Relaxed surfaces of PdTl2 (I4/mcm)

Miller indices refer to the conventional cell with roughly a = 6.7 Å, c = 5.7 Å. A slab's termination, or an adsorbate's site, needn't be the most stable one. Unless it was free, the lattice is the bulk crystal's, which may come from another functional.

A (110) slab (4 Pd and 8 Tl atoms), relaxed in RPBE with the first 6 atoms held:
12
Lattice="5.7904 0 0 -2.6929 5.1262 0 0 0 22.6448" pbc="T T F"
Tl 5.103 0.415 5.86
Tl 2.236 2.148 5.86
Tl -0.572 3.845 7.47
Pd 0.774 1.282 8.428
Pd 2.323 3.845 8.428
Tl 3.67 1.282 9.239
Tl 0.812 3.008 10.834
Tl -1.956 4.681 10.834
Tl 3.67 1.282 12.953
Pd 0.774 1.282 13.145
Pd 2.323 3.845 13.145
Tl -0.572 3.845 14.318

A (110) slab (4 Pd and 8 Tl atoms), relaxed in RPBE with the first 6 atoms held:
12
Lattice="5.7904 0 0 -2.6929 5.1262 0 0 0 22.6448" pbc="T T F"
Tl -0.572 3.845 5.77
Pd 0.774 1.282 6.91
Pd 2.323 3.845 6.91
Tl 3.67 1.282 7.097
Tl 0.855 2.982 9.239
Tl -1.999 4.707 9.239
Tl 3.67 1.282 10.788
Pd 0.774 1.282 11.655
Pd 2.323 3.845 11.655
Tl -0.572 3.845 12.649
Tl 5.095 0.42 14.214
Tl 2.244 2.143 14.214

A (110) slab with H added as an adsorbate (1 H, 12 Pd and 24 Tl atoms), relaxed in RPBE with the first 18 atoms held:
37
Lattice="-8.4833 5.1262 0 -0.4047 -10.2523 0 0 0 22.6448" pbc="T T F"
Tl -3.785 -4.711 5.86
Tl -6.652 -2.978 5.86
Tl -0.862 -2.978 5.86
Tl -6.478 0.415 5.86
Tl -0.687 0.415 5.86
Tl -3.554 2.148 5.86
Tl -0.977 -6.408 7.47
Tl -3.67 -1.282 7.47
Tl -6.362 3.845 7.47
Pd -3.872 -6.408 8.428
Pd -8.114 -3.845 8.428
Pd -2.323 -3.845 8.428
Pd -6.565 -1.282 8.428
Pd -0.774 -1.282 8.428
Pd -5.016 1.282 8.428
Tl -5.218 -3.845 9.239
Tl -7.911 1.282 9.239
Tl -2.121 1.282 9.239
Tl -5.377 -7.233 10.812
Tl -8.08 -2.115 10.848
Tl -2.293 -2.128 10.812
Tl -5.037 -0.401 10.808
Tl -7.778 4.645 10.808
Tl -2.349 -5.579 10.86
Tl -5.264 -3.817 12.61
Tl -2.532 -8.882 13.065
Pd -8.122 -3.905 13.121
Pd -0.841 -1.274 13.114
Pd -6.515 -1.246 13.121
Tl -7.993 1.245 13.065
Pd -5.054 1.337 13.114
Pd -3.919 -6.365 13.193
Pd -2.383 -3.823 13.193
H -2.766 -5.326 14.034
Tl -6.754 -6.356 14.288
Tl -3.71 -1.318 14.288
Tl -0.402 -6.755 14.838

A (110) slab with H added as an adsorbate (1 H, 12 Pd and 24 Tl atoms), relaxed in RPBE with the first 18 atoms held:
37
Lattice="-8.4833 5.1262 0 -0.4047 -10.2523 0 0 0 22.6448" pbc="T T F"
Tl -3.785 -4.711 5.86
Tl -6.652 -2.978 5.86
Tl -0.862 -2.978 5.86
Tl -6.478 0.415 5.86
Tl -0.687 0.415 5.86
Tl -3.554 2.148 5.86
Tl -0.977 -6.408 7.47
Tl -3.67 -1.282 7.47
Tl -6.362 3.845 7.47
Pd -3.872 -6.408 8.428
Pd -8.114 -3.845 8.428
Pd -2.323 -3.845 8.428
Pd -6.565 -1.282 8.428
Pd -0.774 -1.282 8.428
Pd -5.016 1.282 8.428
Tl -5.218 -3.845 9.239
Tl -7.911 1.282 9.239
Tl -2.121 1.282 9.239
Tl -5.354 -7.243 10.827
Tl -2.339 -5.586 10.831
Tl -2.308 -2.103 10.831
Tl -7.776 4.68 10.827
Tl -8.034 -2.136 10.854
Tl -5.096 -0.427 10.854
Tl -5.208 -3.838 12.861
Tl -7.922 1.275 12.861
Tl -2.121 1.282 12.94
Pd -3.892 -6.402 13.146
Pd -8.104 -3.874 13.137
Pd -2.323 -3.845 13.114
Pd -0.754 -1.288 13.146
Pd -5.026 1.311 13.137
Pd -6.565 -1.282 13.269
Tl -6.362 3.845 14.327
Tl -1.009 -6.376 14.438
Tl -3.638 -1.313 14.438
H -6.565 -1.282 14.885

A (110) slab with S added as an adsorbate (12 Pd, 1 S and 24 Tl atoms), relaxed in RPBE with the first 18 atoms held:
37
Lattice="-8.4833 5.1262 0 -0.4047 -10.2523 0 0 0 22.6448" pbc="T T F"
Tl -3.785 -4.711 5.86
Tl -6.652 -2.978 5.86
Tl -0.862 -2.978 5.86
Tl -6.478 0.415 5.86
Tl -0.687 0.415 5.86
Tl -3.554 2.148 5.86
Tl -0.977 -6.408 7.47
Tl -3.67 -1.282 7.47
Tl -6.362 3.845 7.47
Pd -3.872 -6.408 8.428
Pd -8.114 -3.845 8.428
Pd -2.323 -3.845 8.428
Pd -6.565 -1.282 8.428
Pd -0.774 -1.282 8.428
Pd -5.016 1.282 8.428
Tl -5.218 -3.845 9.239
Tl -7.911 1.282 9.239
Tl -2.121 1.282 9.239
Tl -8.153 -5.555 10.816
Tl -2.327 -5.592 10.821
Tl -2.29 -2.115 10.795
Tl -5.069 -0.451 10.816
Tl -4.983 3.011 10.795
Tl -8.07 -2.122 10.942
Tl -5.169 -3.874 12.572
Tl -2.45 -8.984 13.033
Tl -7.864 1.221 13.033
Pd -3.855 -6.441 13.107
Pd -2.286 -3.844 13.107
Pd -0.758 -1.368 13.075
Pd -4.932 1.307 13.075
Pd -8.083 -4.039 13.247
Pd -6.379 -1.218 13.247
Tl -6.639 -6.414 14.371
Tl -3.605 -1.393 14.371
Tl -1.589 -6.038 14.905
S -7.694 -2.349 14.863

A (110) slab with S added as an adsorbate (12 Pd, 1 S and 24 Tl atoms), relaxed in RPBE with the first 18 atoms held:
37
Lattice="-8.4833 5.1262 0 -0.4047 -10.2523 0 0 0 22.6448" pbc="T T F"
Tl -0.977 -6.408 5.77
Tl -3.67 -1.282 5.77
Tl -6.362 3.845 5.77
Pd -3.872 -6.408 6.91
Pd -8.114 -3.845 6.91
Pd -2.323 -3.845 6.91
Pd -6.565 -1.282 6.91
Pd -0.774 -1.282 6.91
Pd -5.016 1.282 6.91
Tl -5.218 -3.845 7.097
Tl -7.911 1.282 7.097
Tl -2.121 1.282 7.097
Tl -2.404 -5.546 9.239
Tl -8.033 -2.144 9.239
Tl -2.243 -2.144 9.239
Tl -5.096 -0.419 9.239
Tl -4.936 2.982 9.239
Tl -7.789 4.707 9.239
Tl -7.847 1.34 10.604
Tl -5.199 -3.843 11.04
Tl -2.543 -8.905 11.649
Pd -3.95 -6.371 11.614
Pd -8.144 -3.829 11.572
Pd -6.5 -1.35 11.623
Pd -0.847 -1.228 11.594
Pd -2.294 -3.841 11.692
Pd -5.05 1.273 11.663
Tl -0.83 -6.231 12.49
Tl -6.46 3.849 12.502
Tl -3.693 -1.355 12.752
Tl -0.544 -2.842 14.058
Tl -6.459 -0.04 14.282
Tl -3.366 -4.835 14.452
Tl -7.462 -3.442 14.508
Tl -4.265 2.417 14.564
S -1.735 -7.637 14.894
Tl -1.962 -0.009 15.671

A (110) slab with S added as an adsorbate (12 Pd, 1 S and 24 Tl atoms), relaxed in RPBE with the first 18 atoms held:
37
Lattice="-8.4833 5.1262 0 -0.4047 -10.2523 0 0 0 22.6448" pbc="T T F"
Tl -0.977 -6.408 5.77
Tl -3.67 -1.282 5.77
Tl -6.362 3.845 5.77
Pd -3.872 -6.408 6.91
Pd -8.114 -3.845 6.91
Pd -2.323 -3.845 6.91
Pd -6.565 -1.282 6.91
Pd -0.774 -1.282 6.91
Pd -5.016 1.282 6.91
Tl -5.218 -3.845 7.097
Tl -7.911 1.282 7.097
Tl -2.121 1.282 7.097
Tl -2.404 -5.546 9.239
Tl -8.033 -2.144 9.239
Tl -2.243 -2.144 9.239
Tl -5.096 -0.419 9.239
Tl -4.936 2.982 9.239
Tl -7.789 4.707 9.239
Tl -2.143 1.244 10.739
Tl -7.889 1.319 10.739
Tl -5.218 -3.845 10.949
Pd -0.774 -1.282 11.609
Pd -5.016 1.282 11.609
Pd -3.863 -6.419 11.674
Pd -8.127 -3.842 11.674
Pd -2.309 -3.847 11.674
Pd -6.573 -1.27 11.674
Tl -0.977 -6.408 12.392
Tl -3.652 -1.252 12.663
Tl -6.38 3.815 12.663
Tl -1.097 -9.758 14.269
Tl -3.886 -8.072 14.269
Tl -0.856 -3.058 14.269
Tl -6.55 0.383 14.269
Tl -3.597 -4.824 14.476
Tl -6.84 -2.865 14.476
S -0.977 -6.408 15.074

A (110) slab (12 Pd and 24 Tl atoms), relaxed in RPBE with the first 18 atoms held:
36
Lattice="-8.4833 5.1262 0 -0.4047 -10.2523 0 0 0 22.6448" pbc="T T F"
Tl -3.785 -4.711 5.86
Tl -6.652 -2.978 5.86
Tl -0.862 -2.978 5.86
Tl -6.478 0.415 5.86
Tl -0.687 0.415 5.86
Tl -3.554 2.148 5.86
Tl -0.977 -6.408 7.47
Tl -3.67 -1.282 7.47
Tl -6.362 3.845 7.47
Pd -3.872 -6.408 8.428
Pd -8.114 -3.845 8.428
Pd -2.323 -3.845 8.428
Pd -6.565 -1.282 8.428
Pd -0.774 -1.282 8.428
Pd -5.016 1.282 8.428
Tl -5.218 -3.845 9.239
Tl -7.911 1.282 9.239
Tl -2.121 1.282 9.239
Tl -2.369 -5.566 10.824
Tl -8.069 -2.122 10.822
Tl -2.279 -2.122 10.821
Tl -5.062 -0.44 10.823
Tl -4.972 3.004 10.821
Tl -7.756 4.686 10.823
Tl -2.528 -8.968 12.896
Tl -5.221 -3.843 12.896
Tl -7.915 1.283 12.896
Pd -3.875 -6.406 13.12
Pd -8.116 -3.844 13.12
Pd -2.326 -3.842 13.12
Pd -6.566 -1.28 13.12
Pd -0.778 -1.28 13.12
Pd -5.019 1.284 13.12
Tl -0.979 -6.406 14.331
Tl -3.673 -1.279 14.327
Tl -6.366 3.847 14.327
